Relaxed structures from a DFT study of one NH3 molecule on free-standing monolayer h-BN with a ten-atom hole (two fused rings) whose 8 rim atoms each carry one H; the relaxed defect's two sides differ

They can include metastable forms, forms that only their symmetry keeps from distorting, and reference structures, such as a clean host or a free molecule. Many lattices were held, and may come from another functional. Learned potentials proposed many of the starting structures, and made any amorphous part.

A sheet (43 B, 11 H and 44 N atoms), relaxed in r2SCAN+rVV10:
98
Lattice="14.9898 8.6544 0 -14.9898 8.6544 0 0 0 14" pbc="T T F"
H -0.898 1.898 5.526
H 12.889 8.473 5.52
B -1.908 2.532 5.625
B 11.835 9.033 5.624
N 11.842 10.466 5.647
N -1.886 3.956 5.732
N 10.614 8.3 5.731
H 0.628 3.014 5.765
N -4.386 3.97 5.807
N 0.623 4.02 5.829
B -3.135 4.688 5.803
B -0.628 4.688 5.808
B 10.609 6.845 5.809
B 9.356 9.016 5.802
N 9.353 10.458 5.806
B 10.59 11.189 5.753
N -3.176 14.75 5.835
H -2.302 15.248 5.783
B -5.634 4.691 5.899
B 1.871 4.689 5.948
N -3.13 6.127 5.878
N -0.633 6.13 5.891
N 9.359 6.129 5.888
B -4.379 6.849 5.936
B -1.88 6.849 5.911
B 8.112 6.849 5.908
N 8.113 8.293 5.877
B 6.863 9.014 5.937
B 8.105 11.18 5.899
N 8.111 12.62 5.941
N 3.125 3.962 6.039
B 4.373 4.689 6.04
B 6.867 4.686 6.015
N -5.628 6.129 5.952
N 1.872 6.132 5.979
N 4.369 6.13 6.011
N 6.865 6.129 5.969
B -6.876 6.849 6.036
B 0.619 6.848 5.96
B 3.119 6.851 6.012
B 5.617 6.851 5.987
N -4.379 8.289 5.982
N -1.88 8.29 5.973
N 0.619 8.29 6.018
N 3.118 8.292 6.038
N 5.616 8.293 5.983
B -5.629 9.011 6.027
B -3.13 9.01 5.989
B -0.63 9.009 6.022
B 4.367 9.014 6.03
N -5.627 10.453 6.034
N -3.129 10.451 6.015
N 6.862 10.455 5.953
B -4.379 11.172 6.012
B 5.614 11.176 6.039
N -6.875 12.619 6.011
N -4.38 12.612 5.98
B -5.627 13.339 5.957
B -3.131 13.335 5.958
B 6.863 13.34 6.043
B 3.144 2.537 6.149
N 5.619 3.966 6.067
N -8.119 6.126 6.091
N -6.876 8.291 6.064
B -8.126 9.011 6.131
B 1.868 9.012 6.06
N -8.122 10.456 6.116
N -0.63 10.451 6.078
N 1.868 10.452 6.123
N 4.366 10.455 6.069
B -9.369 11.178 6.134
B -6.876 11.176 6.054
B -1.88 11.169 6.051
B 0.619 11.171 6.144
B 3.117 11.177 6.138
N -1.874 12.614 6.057
N 5.62 12.614 6.092
H 2.109 1.939 6.182
B -9.366 6.846 6.196
N -9.369 8.291 6.212
N -10.622 10.463 6.219
N 0.612 12.614 6.234
N 3.12 12.614 6.22
B -0.632 13.309 6.179
B 4.373 13.334 6.198
H -0.636 14.504 6.238
B -10.627 9.007 6.305
B 1.871 13.344 6.313
N 4.389 14.769 6.269
B 3.144 15.49 6.411
N -11.82 8.258 6.465
N 1.925 14.754 6.465
H 1.075 15.292 6.549
H -12.715 8.717 6.577
H 14.216 8.531 7.242
N -14.819 8.72 7.562
H 0.219 1.07 7.708
H 0.265 16.947 8.479

A sheet (43 B, 11 H and 44 N atoms), relaxed in r2SCAN+rVV10:
98
Lattice="14.9898 8.6544 0 -14.9898 8.6544 0 0 0 14" pbc="T T F"
H -0.887 1.898 5.538
H 12.898 8.472 5.536
B -1.897 2.533 5.637
B 11.844 9.033 5.642
N -3.138 1.812 5.662
N -1.875 3.957 5.743
B -4.389 2.535 5.77
H 0.638 3.015 5.789
N -4.375 3.971 5.822
N 0.633 4.02 5.846
B -3.124 4.689 5.815
B -0.618 4.689 5.82
B 10.62 6.846 5.835
N 10.625 8.3 5.755
B 9.367 9.017 5.825
N 9.364 10.459 5.827
H -2.291 15.249 5.815
B -5.623 4.691 5.918
N -3.12 6.127 5.889
N -0.622 6.131 5.899
N 9.369 6.129 5.913
B -4.369 6.849 5.949
B 8.123 6.85 5.932
B -1.869 6.85 5.919
N 8.124 8.294 5.902
B 8.116 11.18 5.922
N -3.165 14.751 5.865
N -6.867 3.966 5.963
B 1.882 4.69 5.964
B 6.878 4.687 6.037
N -5.617 6.13 5.969
N 1.883 6.133 5.989
N 4.38 6.13 6.027
N 6.876 6.129 5.992
B 0.63 6.849 5.966
B 3.13 6.852 6.022
B 5.627 6.852 6.007
N -4.368 8.29 5.993
N -1.869 8.291 5.979
N 0.63 8.291 6.02
N 3.129 8.293 6.045
N 5.627 8.294 6.002
B -5.618 9.011 6.04
B -3.119 9.011 5.998
B -0.619 9.01 6.026
B 4.377 9.015 6.043
B 6.874 9.014 5.959
N -5.617 10.453 6.047
N -3.118 10.452 6.023
N 6.873 10.456 5.977
B -4.369 11.173 6.026
N -6.865 12.619 6.032
N -4.37 12.613 5.999
B -5.616 13.34 5.979
B -3.121 13.336 5.98
N 3.135 3.962 6.059
N 5.629 3.966 6.09
B -8.115 4.686 6.065
B 4.383 4.689 6.06
N -8.108 6.127 6.111
B -6.865 6.85 6.054
N -6.866 8.292 6.08
B -8.116 9.012 6.15
B 1.879 9.013 6.065
N -8.112 10.457 6.136
N -0.619 10.452 6.084
N 1.878 10.453 6.13
N 4.377 10.456 6.083
B -6.865 11.176 6.072
B -1.869 11.169 6.061
B 5.625 11.176 6.059
N -1.864 12.615 6.074
N 5.631 12.614 6.114
H 2.12 1.941 6.21
B 3.154 2.538 6.173
B -9.355 6.847 6.218
N -9.358 8.292 6.234
N -10.612 10.463 6.243
B -9.359 11.178 6.157
B 0.63 11.172 6.153
B 3.128 11.178 6.15
N 0.623 12.614 6.247
N 3.13 12.614 6.237
B -0.622 13.309 6.198
B 4.383 13.335 6.22
N -10.589 6.115 6.294
B -10.616 9.008 6.329
B 1.882 13.345 6.33
H -0.627 14.504 6.263
B -11.835 6.837 6.434
N -11.809 8.258 6.492
N 1.936 14.754 6.485
H -12.704 8.718 6.604
H 1.086 15.292 6.566
H 14.231 8.612 7.212
N -14.809 8.718 7.585
H 0.277 1.047 7.825
H 0.212 16.86 8.464

A sheet (43 B, 11 H and 44 N atoms), relaxed in r2SCAN+rVV10:
98
Lattice="14.9898 8.6544 0 -14.9898 8.6544 0 0 0 14" pbc="T T F"
H -0.409 16.602 5.645
H 0.386 0.71 5.667
N 0.067 17.257 6.259
H 14.348 8.992 6.872
H -12.703 8.724 7.173
H 1.09 15.305 7.169
B -11.837 6.841 7.338
N -11.809 8.264 7.281
N 1.935 14.761 7.279
B -10.618 9.016 7.447
B 1.879 13.353 7.443
H 2.114 1.952 7.531
N -10.592 6.122 7.489
N -9.361 8.3 7.549
N -10.615 10.472 7.533
N 0.62 12.623 7.527
N 3.127 12.622 7.546
H -0.627 14.513 7.525
B 3.15 2.547 7.591
B -9.358 6.855 7.568
B -8.119 9.02 7.636
N 1.875 10.461 7.649
B -9.363 11.187 7.63
B 0.627 11.18 7.624
B 3.125 11.186 7.633
B -0.624 13.318 7.585
B 4.38 13.343 7.566
N 3.13 3.97 7.718
N 5.625 3.974 7.702
B -8.119 4.695 7.73
B 4.379 4.697 7.729
N -8.111 6.135 7.68
B -6.869 6.859 7.737
N -6.869 8.301 7.708
N 3.125 8.301 7.741
B -5.621 9.02 7.748
B 1.875 9.021 7.717
B 4.374 9.023 7.748
N -8.115 10.466 7.653
N -5.62 10.463 7.742
N -0.623 10.461 7.696
N 4.373 10.464 7.706
B -6.868 11.185 7.721
B -1.872 11.179 7.723
B 5.622 11.185 7.736
N -1.867 12.624 7.713
N 5.627 12.622 7.679
N -6.871 3.974 7.838
B 1.877 4.697 7.819
B 6.874 4.695 7.763
N -5.621 6.139 7.825
N 1.878 6.141 7.799
N 4.376 6.138 7.767
N 6.872 6.138 7.815
B -4.372 6.859 7.843
B 0.626 6.857 7.822
B 3.126 6.86 7.766
B 5.624 6.86 7.794
N -4.371 8.299 7.796
N -1.873 8.299 7.809
N 0.626 8.299 7.762
N 5.623 8.302 7.799
B -3.122 9.02 7.789
B -0.623 9.019 7.757
B 6.87 9.023 7.846
N -3.121 10.461 7.762
N 6.87 10.464 7.826
B -4.372 11.183 7.765
N -6.868 12.628 7.767
N -4.372 12.623 7.8
B -5.619 13.349 7.825
B -3.123 13.345 7.817
N 0.629 4.028 7.943
B -5.628 4.7 7.882
N -3.124 6.136 7.907
N -0.626 6.139 7.896
N 9.366 6.138 7.901
B -1.873 6.859 7.875
B 8.119 6.858 7.88
N 8.12 8.302 7.91
B 8.112 11.189 7.883
N -3.167 14.761 7.941
B -4.394 2.545 8.048
H 0.634 3.022 7.992
N -4.379 3.98 7.984
B -3.128 4.699 7.99
B -0.622 4.698 7.981
B 10.617 6.855 7.983
B 9.363 9.025 7.992
N 9.36 10.468 7.986
H -2.293 15.259 7.988
N -1.879 3.967 8.073
N 10.621 8.309 8.076
N -3.144 1.822 8.18
B -1.906 2.547 8.211
B 11.837 9.043 8.214
H -0.895 1.919 8.347
H 12.886 8.481 8.355
